Relaxed point defects in Pb2Ti3O8 (C2/m)

Each is one defect in a periodic cell, named by the atoms that it adds and removes. Nearby atoms may have rearranged, and its site needn't be the most stable one. Unless it was free, the lattice is the bulk crystal's, which may come from another functional.

One interstitial Mn atom (MnO40Pb10Ti15, charge +6, atomic moments summing to 1.1 μB), loosely relaxed in HSE06:
66
Lattice="-7.8605 -2.9997 4.7954 2.5994 -2.9997 9.6758 -6.1068 8.9991 -0.0283" pbc="T T T"
O -1.357 1.247 0.48
O -5.696 6.009 1.841
O -5.791 3.044 1.902
Ti -0.876 1.493 2.405
Ti -7.029 4.514 2.452
Ti -6.973 7.468 2.469
O -2.137 2.971 2.554
O -8.173 6.006 2.601
O -2.128 -0.071 2.89
Pb -4.044 2.972 3.924
Pb -10.042 6.053 3.966
O -6.556 -1.72 4.266
O -0.418 -1.377 4.268
O -6.622 1.637 4.289
O -6.548 4.409 4.257
Ti -1.753 0.001 4.823
Ti -7.767 2.998 4.801
O -9.239 1.719 5.326
O -3.004 -1.354 5.381
O -3.085 1.376 5.376
O -9.23 4.351 5.374
O -3.062 4.59 5.358
Pb -5.595 -0.037 5.594
Pb -11.154 3.035 5.674
Pb -5.567 6.027 5.692
O -7.552 -3.035 6.686
O -7.433 3.02 6.728
O -1.378 0.069 6.751
O -7.525 -0.043 6.941
Ti -2.641 1.534 7.147
O -7.472 6.027 7.06
Ti -2.63 -1.497 7.237
Ti -8.756 1.327 7.183
Ti -8.715 4.674 7.227
O -3.842 -2.958 7.497
O -10.04 2.981 7.681
O -3.82 5.953 7.714
O -3.812 0.033 7.752
O -3.916 2.989 7.775
Pb -6.319 2.966 8.735
Pb -5.769 -2.964 8.843
Pb 0.359 -0.031 8.832
O -8.242 1.648 9.035
O -8.36 -1.646 9.057
O -8.234 4.281 9.083
O -2.149 -1.248 9.163
O -2.259 1.622 9.294
Ti -9.705 3.002 9.607
Mn -3.505 3 9.646
Ti -3.474 -0.057 9.676
O -4.74 1.612 10.023
O -4.754 4.376 9.994
O -10.848 4.362 10.123
O -4.81 -1.279 10.173
Pb -7.433 -0.052 10.446
Pb -1.265 -2.971 10.486
O -9.245 2.925 11.521
O -9.3 -0.007 11.81
O -3.147 -2.976 11.901
Ti -4.405 -1.569 12.048
Ti -10.44 1.489 11.956
Ti -4.363 -4.427 12.068
O -5.619 -3.024 12.214
O -5.626 0.074 12.564
O -10.132 1.388 14.063
Ti -5.291 -5.942 14.439
